Relaxed point defects in HgW7N28Si14 (P-6)

Each is one defect in a periodic cell, named by the atoms that it adds and removes. Nearby atoms may have rearranged, and its site needn't be the most stable one. Unless it was free, the lattice is the bulk crystal's, which may come from another functional.

N in place of one Si atom (Hg3N85Si41W21, charge +1), loosely relaxed in r2SCAN+rVV10:
150
Lattice="0 0 13.0496 11.4785 6.6271 0 0 13.2543 0" pbc="T T T"
W 2.176 1.89 0.037
W 4.361 3.782 0.016
W 1.636 4.726 0.026
W 3.826 6.621 0.007
W 1.091 7.561 0.005
W 6.016 8.513 0
W 3.281 9.458 -0.001
W 10.939 9.456 0.034
W 8.199 10.404 0.004
W 5.463 11.352 0.007
W 10.386 12.296 0.017
W 7.643 13.243 0.009
W 4.907 14.194 0.006
W 7.091 16.085 0.002
N 4.929 5.367 1.249
N 9.83 6.284 1.208
N 7.119 7.251 1.238
N 1.637 9.149 1.245
N 9.296 9.138 1.239
N 3.819 11.04 1.25
N 1.081 11.962 1.212
N 3.267 13.876 1.244
N 10.924 13.885 1.248
N 8.187 14.826 1.249
N 10.375 16.711 1.231
N 7.649 17.668 1.242
N 0.525 1.52 1.319
N 2.726 3.478 1.281
N 0.004 4.42 1.282
N 2.188 6.315 1.261
N 4.377 8.205 1.25
N 6.567 10.087 1.257
N 8.739 11.984 1.258
N 5.994 12.933 1.261
N 5.455 15.777 1.257
N 0.449 1.306 2.744
Si 9.863 6.264 2.936
Si 1.045 11.966 2.939
Si 4.94 5.394 2.99
Si 2.193 6.332 3.009
Si 7.145 7.276 2.976
Si 4.389 8.226 2.991
Si 1.635 9.161 2.989
Si 9.405 9.168 2.959
Si 6.595 10.097 2.999
Si 3.819 11.066 2.989
Si 8.747 11.99 3
Si 5.97 12.951 3.003
Si 10.927 13.894 2.991
Si 3.195 13.964 2.965
Si 8.178 14.823 2.989
Si 5.443 15.793 3
Si 10.366 16.695 2.971
Si 7.655 17.671 2.986
Si 2.691 3.523 3.055
Si 0.056 4.43 3.055
N 10.596 7.835 3.292
N 1.434 13.652 3.295
N 10.915 18.262 3.449
N 3.806 2.235 3.486
N 6.02 4.116 3.476
N 3.324 5.108 3.48
N 8.234 6.004 3.463
N 0.549 6.058 3.488
N 5.506 6.975 3.464
N 2.746 7.924 3.474
N 7.744 8.833 3.468
N 4.937 9.806 3.478
N 9.858 10.744 3.485
N 2.17 10.759 3.47
N 7.091 11.69 3.48
N 4.293 12.669 3.477
N 9.284 13.576 3.472
N 6.536 14.524 3.478
N 11.474 15.472 3.471
N 8.734 16.4 3.471
N 1.159 3.352 3.663
Hg 0.027 0.228 6.422
Hg 3.825 6.626 6.52
Hg 7.665 13.266 6.529
N 1.086 3.144 9.594
N 6.003 4.092 9.572
N 3.272 5.035 9.592
N 0.543 5.982 9.586
N 8.193 5.985 9.561
N 5.463 6.932 9.58
N 2.73 7.876 9.582
N 10.384 7.882 9.582
N 7.652 8.829 9.576
N 4.918 9.772 9.573
N 2.184 10.716 9.565
N 9.836 10.723 9.582
N 7.101 11.669 9.587
N 4.366 12.616 9.577
N 1.633 13.562 9.582
N 9.287 13.561 9.585
N 6.548 14.509 9.585
N 11.475 15.448 9.569
N 3.816 15.456 9.582
N 8.737 16.397 9.565
N 10.927 18.288 9.561
Si 9.834 6.299 10.043
Si 1.089 11.978 10.045
Si 10.379 16.71 10.046
Si 7.644 17.661 10.05
Si 0.542 1.568 10.079
Si 2.725 3.46 10.081
Si 4.913 5.354 10.066
Si 2.181 6.299 10.074
Si 7.104 7.249 10.055
Si 4.37 8.195 10.063
Si 1.636 9.138 10.056
Si 9.292 9.146 10.065
Si 6.556 10.089 10.065
Si 3.823 11.035 10.057
Si 11.474 11.035 10.08
Si 8.742 11.983 10.072
Si 6.005 12.931 10.069
Si 3.273 13.878 10.067
Si 10.929 13.873 10.067
Si 8.19 14.822 10.063
Si 5.455 15.772 10.067
N 0.544 1.566 11.826
N 2.72 3.46 11.823
N 4.912 5.356 11.805
N 2.183 6.3 11.813
N 9.833 6.293 11.782
N 7.104 7.251 11.795
N 4.373 8.197 11.802
N 1.641 9.135 11.797
N 9.302 9.147 11.804
N 6.559 10.092 11.804
N 3.827 11.036 11.798
N 11.477 11.03 11.822
N 1.09 11.971 11.785
N 8.744 11.982 11.811
N 6.003 12.931 11.808
N 3.265 13.884 11.807
N 10.928 13.869 11.806
N 8.185 14.82 11.803
N 5.45 15.773 11.807
N 10.376 16.704 11.787
N 7.64 17.658 11.791
W 6.554 5.671 13.044
W 8.745 7.567 13.033
W 0.543 10.389 13.032
W 2.733 12.296 13.039
W 9.83 15.132 13.044
W 9.278 17.968 13.03
W 11.468 19.845 13.036

N in place of one Si atom (Hg3N85Si41W21, charge -1), loosely relaxed in r2SCAN+rVV10:
150
Lattice="0 0 13.0496 11.4785 6.6271 0 0 13.2543 0" pbc="T T T"
W 2.168 1.87 0.048
W 4.356 3.769 0.027
W 1.633 4.714 0.041
W 3.825 6.614 0.011
W 1.088 7.553 0.007
W 6.016 8.503 0.001
W 3.277 9.448 0.001
W 10.938 9.439 0.044
W 8.205 10.392 0.009
W 5.462 11.339 0.009
W 10.388 12.279 0.026
W 7.64 13.234 0.01
W 4.905 14.188 0.012
W 7.089 16.073 -0.001
N 9.83 6.256 1.206
N 7.121 7.244 1.244
N 1.07 11.938 1.211
N 10.37 16.7 1.229
N 7.65 17.655 1.243
N 0.498 1.429 1.307
N 2.718 3.464 1.308
N 0.009 4.401 1.309
N 4.935 5.362 1.252
N 2.188 6.31 1.273
N 4.379 8.199 1.257
N 1.633 9.14 1.25
N 9.299 9.128 1.251
N 6.569 10.076 1.263
N 3.819 11.031 1.256
N 8.738 11.974 1.266
N 5.994 12.922 1.267
N 3.267 13.866 1.256
N 10.918 13.881 1.251
N 8.186 14.818 1.252
N 5.457 15.767 1.267
N 0.449 1.288 2.731
Si 9.866 6.273 2.927
Si 1.052 11.972 2.933
Si 4.953 5.399 2.988
Si 2.195 6.33 3.022
Si 7.156 7.275 2.977
Si 4.393 8.224 2.994
Si 1.637 9.161 2.987
Si 9.428 9.156 2.978
Si 6.602 10.092 3.002
Si 3.818 11.065 2.992
Si 8.756 11.985 3.004
Si 5.969 12.948 3.005
Si 10.926 13.907 2.987
Si 3.177 13.964 2.984
Si 8.177 14.823 2.986
Si 5.438 15.791 3.004
Si 10.37 16.705 2.964
Si 7.657 17.67 2.979
Si 2.681 3.538 3.096
Si 0.083 4.437 3.098
N 10.57 7.819 3.309
N 1.452 13.625 3.311
N 3.809 2.237 3.502
N 6.025 4.114 3.481
N 3.352 5.129 3.489
N 8.232 5.995 3.464
N 0.546 6.093 3.497
N 5.517 6.98 3.471
N 2.751 7.927 3.484
N 7.75 8.834 3.477
N 4.941 9.805 3.485
N 9.864 10.747 3.499
N 2.173 10.751 3.473
N 7.095 11.688 3.486
N 4.296 12.666 3.485
N 9.283 13.578 3.476
N 6.537 14.521 3.484
N 11.472 15.483 3.474
N 8.736 16.398 3.472
N 10.917 18.264 3.453
N 1.201 3.463 3.776
Hg 0.655 1.916 6.269
Hg 3.823 6.595 6.512
Hg 7.66 13.258 6.523
N 8.187 5.971 9.545
N 10.925 18.274 9.542
N 1.087 3.136 9.603
N 5.997 4.079 9.564
N 3.269 5.021 9.595
N 0.542 5.969 9.585
N 5.461 6.918 9.575
N 2.73 7.859 9.576
N 10.38 7.869 9.571
N 7.652 8.818 9.57
N 4.918 9.759 9.568
N 2.186 10.699 9.551
N 9.837 10.712 9.584
N 7.1 11.658 9.585
N 4.364 12.604 9.574
N 1.633 13.547 9.574
N 9.286 13.548 9.58
N 6.544 14.497 9.579
N 3.811 15.444 9.584
N 11.474 15.432 9.557
N 8.733 16.383 9.55
Si 9.831 6.286 10.037
Si 1.088 11.963 10.04
Si 10.377 16.697 10.04
Si 7.64 17.648 10.047
Si 0.54 1.555 10.073
Si 2.721 3.447 10.099
Si 4.91 5.341 10.074
Si 2.18 6.285 10.084
Si 7.103 7.236 10.056
Si 4.369 8.182 10.067
Si 1.636 9.124 10.056
Si 9.293 9.131 10.071
Si 6.557 10.076 10.071
Si 3.821 11.021 10.061
Si 11.474 11.022 10.095
Si 8.742 11.971 10.08
Si 6.002 12.919 10.075
Si 3.267 13.865 10.075
Si 10.928 13.859 10.071
Si 8.187 14.81 10.064
Si 5.45 15.76 10.074
N 0.543 1.555 11.815
N 2.717 3.448 11.834
N 0.001 4.39 11.83
N 4.908 5.344 11.805
N 2.182 6.287 11.815
N 9.819 6.279 11.764
N 7.104 7.242 11.787
N 4.373 8.188 11.799
N 1.641 9.12 11.786
N 9.303 9.135 11.803
N 6.562 10.081 11.802
N 3.826 11.024 11.794
N 1.096 11.948 11.768
N 8.746 11.971 11.811
N 6 12.92 11.807
N 3.265 13.872 11.808
N 10.927 13.853 11.802
N 8.182 14.807 11.794
N 5.444 15.764 11.806
N 10.372 16.688 11.769
N 7.633 17.645 11.778
W 6.557 5.664 13.042
W 8.747 7.551 13.034
W 0.536 10.375 13.024
W 2.723 12.283 13.043
W 9.827 15.121 13.039
W 9.277 17.954 13.018
W 11.466 19.829 13.009

N in place of one Si atom (Hg3N85Si41W21, charge -3), loosely relaxed in r2SCAN+rVV10:
150
Lattice="0 0 13.0496 11.4785 6.6271 0 0 13.2543 0" pbc="T T T"
W 4.345 3.765 0.025
W 1.626 4.705 0.031
W 3.813 6.612 0.006
W 1.087 7.558 -0.001
W 10.903 9.443 0.019
W 3.266 9.458 0.007
W 0.544 10.408 0.007
W 5.452 11.357 0.004
W 2.713 12.301 0.033
W 10.381 12.291 0
W 4.885 14.192 0.034
W 2.137 1.864 0.081
N 4.924 5.357 1.25
N 9.809 6.27 1.183
N 7.104 7.251 1.233
N 1.628 9.127 1.244
N 9.251 9.159 1.22
N 6.554 10.092 1.246
N 8.739 11.992 1.234
N 6.028 12.934 1.242
N 10.921 13.884 1.238
N 8.196 14.83 1.234
N 10.374 16.722 1.241
N 7.645 17.658 1.234
N 0.355 1.447 1.28
N 2.713 3.454 1.306
N 2.179 6.298 1.262
N 4.372 8.196 1.251
N 3.825 11.035 1.266
N 11.467 11.03 1.278
N 1.067 12.016 1.264
N 3.243 13.864 1.34
N 5.462 15.771 1.266
N 0.189 0.994 2.63
Si 9.9 6.324 2.924
Si 4.942 5.371 2.989
Si 2.194 6.293 3.011
Si 7.149 7.263 2.973
Si 4.384 8.209 2.992
Si 1.65 9.166 2.987
Si 9.332 9.184 2.955
Si 6.572 10.097 2.988
Si 3.802 11.067 3.029
Si 8.783 11.992 2.97
Si 6.061 12.928 2.976
Si 10.946 13.903 2.976
Si 8.214 14.845 2.969
Si 5.46 15.777 3.006
Si 10.413 16.755 2.989
Si 7.671 17.678 2.975
Si 2.681 3.453 3.092
Si 0.073 4.389 3.064
Si 1.09 12.213 3.081
Si 3.275 13.845 3.17
N 10.367 7.902 3.334
N 8.225 5.991 3.44
N 2.175 10.702 3.446
N 6.039 4.106 3.476
N 3.336 5.076 3.483
N 0.542 6.053 3.478
N 5.503 6.954 3.466
N 2.746 7.885 3.472
N 0.001 8.846 3.466
N 7.682 8.844 3.467
N 4.936 9.779 3.483
N 9.854 10.755 3.469
N 7.154 11.668 3.462
N 4.496 12.589 3.484
N 9.3 13.583 3.455
N 6.588 14.52 3.463
N 3.863 15.472 3.526
N 8.76 16.413 3.463
N 10.92 18.303 3.498
N 1.165 3.355 3.69
N 2.001 13.259 3.987
Hg 0.717 1.581 6.058
Hg 3.786 6.549 6.48
Hg 7.624 13.249 6.477
N 8.171 5.98 9.524
N 7.631 8.826 9.546
N 8.731 16.398 9.544
N 10.921 18.286 9.542
N 1.078 3.144 9.586
N 5.986 4.083 9.559
N 3.257 5.021 9.591
N 0.532 5.979 9.568
N 5.442 6.923 9.564
N 2.715 7.867 9.573
N 10.367 7.878 9.556
N 4.899 9.769 9.563
N 2.176 10.709 9.554
N 9.825 10.722 9.556
N 7.085 11.669 9.568
N 4.35 12.615 9.585
N 1.627 13.554 9.587
N 9.28 13.562 9.557
N 6.537 14.508 9.572
N 3.802 15.445 9.593
N 11.468 15.447 9.552
Si 9.819 6.295 10.026
Si 7.087 7.244 10.045
Si 9.277 9.14 10.05
Si 7.631 17.658 10.045
Si 0.528 1.563 10.066
Si 2.707 3.447 10.106
Si 4.897 5.345 10.074
Si 2.168 6.29 10.081
Si 4.354 8.189 10.069
Si 1.627 9.137 10.068
Si 6.54 10.087 10.061
Si 3.807 11.033 10.078
Si 11.465 11.028 10.079
Si 1.082 11.974 10.061
Si 8.733 11.982 10.057
Si 5.99 12.93 10.078
Si 3.254 13.872 10.106
Si 10.921 13.871 10.063
Si 8.183 14.823 10.056
Si 5.439 15.764 10.083
Si 10.374 16.712 10.051
N 9.789 6.281 11.742
N 0.526 1.566 11.801
N 2.704 3.434 11.837
N 4.897 5.342 11.799
N 2.174 6.286 11.805
N 7.081 7.246 11.77
N 4.358 8.193 11.794
N 1.633 9.139 11.792
N 9.273 9.148 11.773
N 6.539 10.093 11.785
N 3.811 11.038 11.804
N 11.471 11.027 11.807
N 1.102 11.958 11.782
N 8.739 11.989 11.78
N 5.987 12.939 11.801
N 3.246 13.88 11.838
N 10.928 13.871 11.786
N 8.187 14.827 11.78
N 5.434 15.762 11.809
N 10.384 16.708 11.775
N 7.625 17.653 11.769
W 6.546 5.666 13.037
W 8.723 7.559 13.015
W 6.003 8.511 13.041
W 8.186 10.411 13.03
W 7.645 13.25 13.035
W 9.834 15.139 13.036
W 7.086 16.083 13.042
W 9.272 17.965 13.016
W 11.436 19.84 12.979

N in place of one Si atom (Hg3N85Si41W21, charge -5), loosely relaxed in r2SCAN+rVV10:
150
Lattice="0 0 13.0496 11.4785 6.6271 0 0 13.2543 0" pbc="T T T"
W 2.223 1.873 0.006
W 4.398 3.777 0.008
W 1.672 4.728 0.001
W 3.306 9.485 0.001
W 10.965 9.461 0.001
W 5.483 11.375 0.002
W 2.758 12.341 0.005
W 0.038 13.263 0.011
N 3.317 13.892 1.148
N 0.035 4.418 1.247
N 4.95 5.365 1.247
N 2.21 6.327 1.235
N 9.853 6.315 1.228
N 7.132 7.264 1.24
N 4.398 8.201 1.24
N 1.666 9.164 1.244
N 9.303 9.17 1.226
N 6.584 10.109 1.243
N 8.789 12 1.227
N 6.041 12.947 1.248
N 10.963 13.888 1.23
N 8.238 14.833 1.229
N 10.406 16.714 1.217
N 7.695 17.678 1.231
N 0.565 1.582 1.273
N 2.765 3.461 1.273
N 3.851 11.065 1.268
N 1.11 11.997 1.271
N 5.496 15.776 1.261
Si 0.071 4.369 2.99
Si 4.946 5.335 2.997
Si 2.217 6.329 2.971
Si 9.885 6.324 2.98
Si 7.135 7.266 2.983
Si 4.402 8.207 2.979
Si 1.678 9.223 2.987
Si 9.322 9.151 2.962
Si 6.57 10.125 2.996
Si 8.802 11.987 2.964
Si 5.995 12.931 3.022
Si 10.975 13.89 2.965
Si 8.216 14.83 2.968
Si 5.441 15.772 3.048
Si 10.417 16.737 2.951
Si 7.7 17.685 2.972
Si 2.82 3.399 3.061
Si 3.874 11.134 3.051
N 2.117 13.665 3.06
Si 0.716 1.436 3.188
Si 1.197 12.194 3.179
N 10.365 7.909 3.421
N 8.781 16.402 3.449
N 10.915 18.278 3.416
N 1.14 3.147 3.513
N 6.101 4.136 3.464
N 3.294 5.105 3.461
N 0.577 5.995 3.459
N 8.229 6.01 3.461
N 5.494 6.937 3.466
N 2.749 7.916 3.456
N 0.032 8.84 3.454
N 7.672 8.848 3.464
N 4.949 9.743 3.469
N 9.89 10.729 3.457
N 2.22 10.756 3.508
N 7.204 11.671 3.451
N 9.34 13.575 3.451
N 6.614 14.518 3.462
N 3.966 2.446 3.711
N 4.588 12.459 3.682
N 1.018 13.449 4.447
Hg 5.551 12.871 6.329
Hg 3.813 6.547 6.436
Hg 10.819 6.495 6.392
N 6.037 4.108 9.544
N 0.576 5.998 9.541
N 8.222 6.002 9.547
N 0.028 8.839 9.541
N 7.676 8.842 9.546
N 9.868 10.736 9.543
N 1.658 13.574 9.537
N 9.32 13.575 9.539
N 3.854 15.473 9.537
N 8.772 16.414 9.54
N 1.122 3.159 9.552
N 3.306 5.051 9.559
N 5.491 6.947 9.555
N 2.757 7.895 9.555
N 10.41 7.902 9.562
N 4.943 9.786 9.55
N 2.211 10.734 9.552
N 7.135 11.678 9.552
N 4.396 12.621 9.55
N 6.585 14.525 9.552
N 10.959 18.304 9.56
Si 3.302 13.89 10.039
Si 10.961 13.889 10.049
Si 0.574 1.58 10.069
Si 2.761 3.469 10.074
Si 0.031 4.418 10.062
Si 4.946 5.366 10.064
Si 2.214 6.314 10.062
Si 9.868 6.319 10.05
Si 7.133 7.264 10.058
Si 4.398 8.212 10.064
Si 1.666 9.161 10.065
Si 9.319 9.157 10.06
Si 6.582 10.105 10.06
Si 3.849 11.053 10.072
Si 1.119 12.001 10.068
Si 8.772 11.996 10.053
Si 6.034 12.943 10.053
Si 8.222 14.837 10.053
Si 5.489 15.782 10.064
Si 10.412 16.732 10.054
Si 7.677 17.678 10.052
N 3.301 13.892 11.744
N 0.575 1.581 11.785
N 2.762 3.471 11.79
N 0.036 4.416 11.78
N 4.946 5.363 11.784
N 2.216 6.313 11.781
N 9.865 6.321 11.775
N 7.128 7.264 11.778
N 4.398 8.212 11.784
N 1.671 9.162 11.782
N 9.316 9.161 11.777
N 6.578 10.106 11.78
N 3.849 11.052 11.788
N 1.12 12.002 11.784
N 8.778 11.998 11.772
N 6.036 12.943 11.775
N 10.965 13.885 11.767
N 8.228 14.836 11.771
N 5.49 15.784 11.781
N 10.415 16.729 11.77
N 7.676 17.676 11.772
W 6.586 5.68 13.039
W 3.856 6.626 13.04
W 1.12 7.582 13.033
W 8.771 7.582 13.033
W 6.038 8.529 13.042
W 0.578 10.431 13.047
W 8.222 10.423 13.032
W 10.423 12.304 13.03
W 7.676 13.26 13.033
W 4.918 14.201 13.042
W 9.871 15.15 13.022
W 7.131 16.094 13.04
W 9.322 17.993 13.025

N in place of one Si atom (Hg3N85Si41W21, charge -2, atomic moments summing to 0.8 μB), loosely relaxed in r2SCAN+rVV10:
150
Lattice="0 0 13.0496 11.4785 6.6271 0 0 13.2543 0" pbc="T T T"
W 4.349 3.766 0.024
W 1.627 4.712 0.028
W 3.819 6.612 0.005
W 1.085 7.559 0
W 3.27 9.46 0.006
W 10.902 9.46 0.015
W 0.545 10.405 0.007
W 5.456 11.354 0.004
W 2.717 12.299 0.031
W 10.384 12.294 0.001
W 4.893 14.192 0.029
W 2.156 1.864 0.073
N 9.804 6.27 1.196
N 7.106 7.25 1.236
N 1.632 9.131 1.247
N 9.256 9.157 1.218
N 6.557 10.089 1.248
N 8.74 11.99 1.239
N 6.022 12.932 1.247
N 10.922 13.883 1.242
N 8.196 14.827 1.239
N 10.376 16.719 1.244
N 7.645 17.659 1.239
N 0.39 1.497 1.301
N 2.718 3.457 1.295
N 4.924 5.356 1.251
N 2.182 6.302 1.26
N 4.372 8.195 1.252
N 3.827 11.033 1.265
N 11.467 11.039 1.273
N 1.075 11.999 1.266
N 3.257 13.865 1.321
N 5.464 15.772 1.264
N 0.094 0.93 2.565
Si 9.881 6.286 2.936
Si 9.329 9.202 2.942
Si 4.935 5.365 2.99
Si 2.194 6.294 3.008
Si 7.14 7.259 2.973
Si 4.385 8.203 2.991
Si 1.651 9.156 2.989
Si 6.576 10.094 2.989
Si 3.819 11.056 3.019
Si 8.774 11.995 2.975
Si 6.044 12.928 2.984
Si 10.945 13.895 2.98
Si 8.208 14.838 2.974
Si 5.458 15.776 3.005
Si 10.407 16.736 2.989
Si 7.666 17.67 2.979
Si 2.677 3.451 3.08
Si 0.072 4.388 3.056
Si 1.111 12.12 3.062
Si 3.271 13.861 3.121
N 10.396 7.9 3.31
N 6.035 4.103 3.478
N 3.326 5.069 3.482
N 0.545 6.043 3.48
N 8.222 5.989 3.453
N 5.5 6.948 3.468
N 2.748 7.885 3.474
N 0.004 8.839 3.47
N 7.694 8.836 3.467
N 4.94 9.774 3.484
N 2.186 10.701 3.461
N 9.852 10.754 3.472
N 7.143 11.668 3.466
N 4.462 12.594 3.489
N 9.299 13.58 3.46
N 6.58 14.516 3.467
N 3.855 15.469 3.515
N 8.757 16.408 3.468
N 10.93 18.289 3.493
N 1.146 3.308 3.644
N 1.894 13.357 3.849
Hg 0.643 1.687 6.124
Hg 3.786 6.551 6.495
Hg 7.632 13.249 6.495
N 8.178 5.981 9.537
N 10.923 18.288 9.55
N 1.08 3.144 9.59
N 5.991 4.085 9.563
N 3.26 5.024 9.593
N 0.535 5.981 9.569
N 5.446 6.925 9.567
N 2.718 7.871 9.576
N 10.371 7.878 9.565
N 7.636 8.827 9.552
N 4.902 9.77 9.565
N 2.177 10.713 9.561
N 9.828 10.722 9.56
N 7.089 11.669 9.571
N 4.353 12.616 9.585
N 1.628 13.557 9.59
N 9.282 13.562 9.562
N 6.541 14.508 9.574
N 3.806 15.447 9.591
N 11.47 15.448 9.556
N 8.734 16.398 9.55
Si 9.823 6.297 10.035
Si 7.09 7.245 10.048
Si 7.635 17.659 10.048
Si 0.531 1.565 10.073
Si 2.712 3.449 10.101
Si 4.901 5.346 10.073
Si 2.171 6.293 10.079
Si 4.357 8.191 10.068
Si 1.628 9.138 10.068
Si 9.28 9.142 10.05
Si 6.543 10.087 10.06
Si 3.81 11.034 10.075
Si 11.467 11.031 10.074
Si 1.083 11.977 10.061
Si 8.735 11.983 10.058
Si 5.994 12.931 10.075
Si 3.259 13.874 10.098
Si 10.923 13.873 10.062
Si 8.186 14.823 10.058
Si 5.444 15.766 10.079
Si 10.376 16.712 10.052
N 0.53 1.568 11.813
N 2.708 3.436 11.834
N 4.902 5.343 11.8
N 2.177 6.29 11.806
N 9.807 6.285 11.758
N 7.088 7.247 11.775
N 4.36 8.194 11.795
N 1.634 9.14 11.795
N 9.277 9.148 11.778
N 6.542 10.091 11.787
N 3.813 11.04 11.804
N 11.474 11.032 11.805
N 1.095 11.967 11.789
N 8.741 11.989 11.784
N 5.991 12.937 11.802
N 3.251 13.881 11.832
N 10.927 13.873 11.789
N 8.188 14.825 11.784
N 5.439 15.764 11.808
N 10.384 16.709 11.78
N 7.629 17.654 11.775
W 6.548 5.668 13.039
W 8.727 7.559 13.02
W 6.003 8.509 13.043
W 8.185 10.413 13.031
W 7.644 13.248 13.04
W 9.834 15.141 13.039
W 7.091 16.081 13.044
W 9.274 17.963 13.022
W 11.449 19.844 13.008

N in place of one Si atom (Hg3N85Si41W21, charge -4, atomic moments summing to 0.7 μB), loosely relaxed in r2SCAN+rVV10:
150
Lattice="0 0 13.0496 11.4785 6.6271 0 0 13.2543 0" pbc="T T T"
W 2.237 1.876 0.004
W 4.401 3.779 0.004
W 2.773 12.34 0.001
W 0.037 13.263 0.012
N 3.329 13.892 1.144
N 0.036 4.422 1.246
N 4.953 5.366 1.246
N 2.214 6.325 1.235
N 9.857 6.314 1.232
N 7.137 7.264 1.242
N 4.402 8.2 1.24
N 1.668 9.162 1.244
N 9.309 9.168 1.232
N 6.588 10.105 1.244
N 8.79 11.999 1.232
N 6.043 12.947 1.247
N 10.966 13.891 1.232
N 8.237 14.833 1.233
N 10.41 16.717 1.224
N 7.694 17.679 1.234
N 0.571 1.587 1.278
N 2.767 3.468 1.268
N 3.856 11.056 1.264
N 1.118 11.993 1.275
N 5.498 15.776 1.257
Si 2.829 3.42 3.049
Si 0.062 4.395 2.986
Si 4.952 5.342 2.994
Si 2.221 6.328 2.97
Si 9.878 6.321 2.974
Si 7.138 7.264 2.982
Si 4.409 8.204 2.978
Si 1.681 9.197 2.983
Si 9.322 9.156 2.966
Si 6.578 10.12 2.995
Si 3.893 11.119 3.041
Si 8.793 11.991 2.969
Si 5.984 12.931 3.02
Si 10.97 13.892 2.967
Si 8.21 14.829 2.973
Si 5.43 15.766 3.043
Si 10.413 16.732 2.956
Si 7.691 17.68 2.974
Si 0.672 1.529 3.113
Si 1.189 12.086 3.109
N 1.997 13.639 3.12
N 10.377 7.907 3.429
N 10.927 18.282 3.425
N 1.14 3.17 3.508
N 6.09 4.13 3.466
N 3.302 5.107 3.461
N 0.579 6.004 3.462
N 8.233 6.006 3.464
N 5.501 6.937 3.466
N 2.757 7.909 3.458
N 0.033 8.842 3.458
N 7.681 8.844 3.467
N 4.958 9.739 3.47
N 2.23 10.735 3.505
N 9.889 10.731 3.461
N 7.193 11.671 3.454
N 9.337 13.576 3.457
N 6.606 14.517 3.463
N 8.78 16.404 3.455
N 3.939 2.413 3.675
N 4.556 12.473 3.652
N 1.097 13.464 4.344
Hg 5.558 12.953 6.361
Hg 10.502 6.44 6.456
Hg 3.829 6.551 6.459
N 6.042 4.11 9.546
N 0.579 5.999 9.546
N 0.031 8.841 9.545
N 7.682 8.842 9.548
N 9.872 10.735 9.547
N 1.661 13.574 9.542
N 9.323 13.575 9.542
N 3.857 15.473 9.539
N 8.776 16.416 9.544
N 1.125 3.159 9.557
N 3.309 5.052 9.56
N 8.229 6.003 9.551
N 5.496 6.948 9.556
N 2.761 7.896 9.557
N 10.416 7.899 9.565
N 4.947 9.787 9.552
N 2.214 10.736 9.556
N 7.139 11.678 9.552
N 4.4 12.621 9.553
N 6.589 14.525 9.556
N 10.963 18.307 9.563
Si 3.307 13.89 10.038
Si 0.579 1.581 10.075
Si 2.765 3.47 10.072
Si 0.033 4.419 10.063
Si 4.95 5.367 10.063
Si 2.218 6.315 10.061
Si 9.871 6.318 10.059
Si 7.137 7.264 10.058
Si 4.403 8.212 10.061
Si 1.67 9.161 10.064
Si 9.323 9.158 10.061
Si 6.587 10.105 10.059
Si 3.855 11.053 10.071
Si 1.124 12.001 10.073
Si 8.775 11.997 10.053
Si 6.039 12.943 10.053
Si 10.963 13.89 10.051
Si 8.226 14.837 10.054
Si 5.493 15.783 10.062
Si 10.415 16.732 10.057
Si 7.681 17.678 10.054
N 3.305 13.892 11.745
N 0.581 1.58 11.793
N 2.764 3.472 11.79
N 0.036 4.419 11.783
N 4.951 5.365 11.784
N 2.219 6.314 11.781
N 9.871 6.319 11.781
N 7.135 7.265 11.78
N 4.403 8.211 11.782
N 1.672 9.161 11.783
N 9.32 9.16 11.78
N 6.584 10.103 11.781
N 3.854 11.049 11.789
N 1.125 12.005 11.792
N 8.781 11.997 11.773
N 6.043 12.942 11.776
N 10.967 13.888 11.771
N 8.231 14.836 11.774
N 5.495 15.787 11.781
N 10.418 16.73 11.775
N 7.68 17.678 11.775
W 1.675 4.731 13.046
W 6.589 5.684 13.038
W 3.859 6.628 13.038
W 1.127 7.581 13.033
W 8.776 7.581 13.034
W 6.04 8.526 13.04
W 3.309 9.478 13.047
W 10.966 9.465 13.048
W 0.58 10.428 13.044
W 8.225 10.424 13.033
W 5.49 11.374 13.047
W 10.422 12.31 13.032
W 7.681 13.258 13.034
W 4.923 14.2 13.035
W 9.868 15.149 13.025
W 7.135 16.097 13.039
W 9.323 17.992 13.028
